Relaxed crystal structures

Mg2VO3 (Cm), relaxed in r2SCAN+U:
{"group": "Cm", "cell": {"a": 10.026, "b": 8.968, "c": 8.982, "beta": 96}, "sites": [["V", "2a", 0.9995, 0, 0.998], ["V", "4b", 1.0002, 0.3309, 1.0039], ["V", "2a", 0.4301, 0, 0.7225], ["V", "4b", 0.428, 0.3327, 0.7149], ["V", "2a", 0.8589, 0, 0.4375], ["Mg", "4b", 0.8574, 0.334, 0.4323], ["Mg", "2a", 0.2866, 0, 0.1484], ["Mg", "4b", 0.2868, 0.3335, 0.1486], ["Mg", "2a", 0.7135, 0, 0.8622], ["Mg", "4b", 0.7146, 0.3336, 0.8604], ["Mg", "2a", 0.1441, 0, 0.5724], ["Mg", "4b", 0.1425, 0.3336, 0.5736], ["Mg", "2a", 0.5722, 0, 0.2893], ["Mg", "4b", 0.5724, 0.3338, 0.2882], ["O", "2a", 0.0782, 0, 0.7844], ["O", "4b", 0.078, 0.3316, 0.7885], ["O", "2a", 0.5008, 0, 0.5015], ["O", "4b", 0.5048, 0.3297, 0.5002], ["O", "2a", 0.9298, 0, 0.2176], ["O", "4b", 0.9282, 0.3328, 0.2216], ["O", "2a", 0.351, 0, 0.9358], ["O", "4b", 0.3501, 0.3328, 0.9323], ["O", "2a", 0.7781, 0, 0.6494], ["O", "4b", 0.7819, 0.3339, 0.6428], ["O", "2a", 0.2148, 0, 0.3604], ["O", "4b", 0.2133, 0.3316, 0.3601], ["O", "2a", 0.647, 0, 0.0782], ["O", "4b", 0.6482, 0.3341, 0.0778]]}

Mg11V5O16 (Pm), relaxed in r2SCAN+U:
{"group": "Pm", "cell": {"a": 10.352, "b": 5.981, "c": 5.227, "beta": 109.33}, "sites": [["V", "1a", 0.003, 0, 0], ["V", "1b", -0.0012, 0.5, 0.0001], ["V", "2c", 0.2489, 0.2536, 0.0016], ["V", "1a", 0.4943, 0, 0.0027], ["Mg", "1b", 0.5, 0.5, 0.0028], ["Mg", "2c", 0.7486, 0.2494, 0.0006], ["Mg", "2c", -0.0031, 0.2501, 0.4973], ["Mg", "1a", 0.25, 0, 0.5044], ["Mg", "1b", 0.2499, 0.5, 0.5015], ["Mg", "2c", 0.5007, 0.2507, 0.505], ["Mg", "1a", 0.7475, 0, 0.4985], ["Mg", "1b", 0.748, 0.5, 0.5009], ["O", "1a", 0.1229, 0, 0.7364], ["O", "1b", 0.1199, 0.5, 0.7351], ["O", "2c", 0.3743, 0.2563, 0.7443], ["O", "1a", 0.6252, 0, 0.7494], ["O", "1b", 0.6252, 0.5, 0.7546], ["O", "2c", 0.8699, 0.249, 0.7418], ["O", "2c", 0.1267, 0.2511, 0.2649], ["O", "1a", 0.3747, 0, 0.2684], ["O", "1b", 0.3801, 0.5, 0.2609], ["O", "2c", 0.6247, 0.2529, 0.2546], ["O", "1a", 0.8716, 0, 0.2509], ["O", "1b", 0.871, 0.5, 0.2526]]}

Mg11V5O16 (P4/mmm), relaxed in r2SCAN+U:
{"group": "P4/mmm", "cell": {"a": 3.01, "c": 33.844}, "sites": [["V", "1a", 0, 0, 0], ["V", "2h", 0.5, 0.5, 0.0643], ["V", "2g", 0, 0, 0.1281], ["Mg", "2h", 0.5, 0.5, 0.1914], ["Mg", "2g", 0, 0, 0.2534], ["Mg", "2h", 0.5, 0.5, 0.315], ["Mg", "2g", 0, 0, 0.3767], ["Mg", "2h", 0.5, 0.5, 0.4383], ["Mg", "1b", 0, 0, 0.5], ["O", "1c", 0.5, 0.5, 0], ["O", "2g", 0, 0, 0.064], ["O", "2h", 0.5, 0.5, 0.1293], ["O", "2g", 0, 0, 0.192], ["O", "2h", 0.5, 0.5, 0.2533], ["O", "2g", 0, 0, 0.315], ["O", "2h", 0.5, 0.5, 0.3767], ["O", "2g", 0, 0, 0.4383], ["O", "1d", 0.5, 0.5, 0.5]]}

Mg11V5O16 (R-3m), relaxed in r2SCAN+U:
{"group": "R-3m", "cell": {"a": 2.985, "c": 118.629}, "sites": [["V", "3a", 0, 0, 0], ["V", "6c", 0, 0, 0.0626], ["V", "6c", 0, 0, 0.1252], ["Mg", "6c", 0, 0, 0.1871], ["Mg", "6c", 0, 0, 0.2497], ["Mg", "6c", 0, 0, 0.3123], ["Mg", "6c", 0, 0, 0.3748], ["Mg", "6c", 0, 0, 0.4374], ["Mg", "3b", 0, 0, 0.5], ["O", "6c", 0, 0, 0.0313], ["O", "6c", 0, 0, 0.0939], ["O", "6c", 0, 0, 0.1564], ["O", "6c", 0, 0, 0.2193], ["O", "6c", 0, 0, 0.2818], ["O", "6c", 0, 0, 0.3444], ["O", "6c", 0, 0, 0.407], ["O", "6c", 0, 0, 0.4696]]}
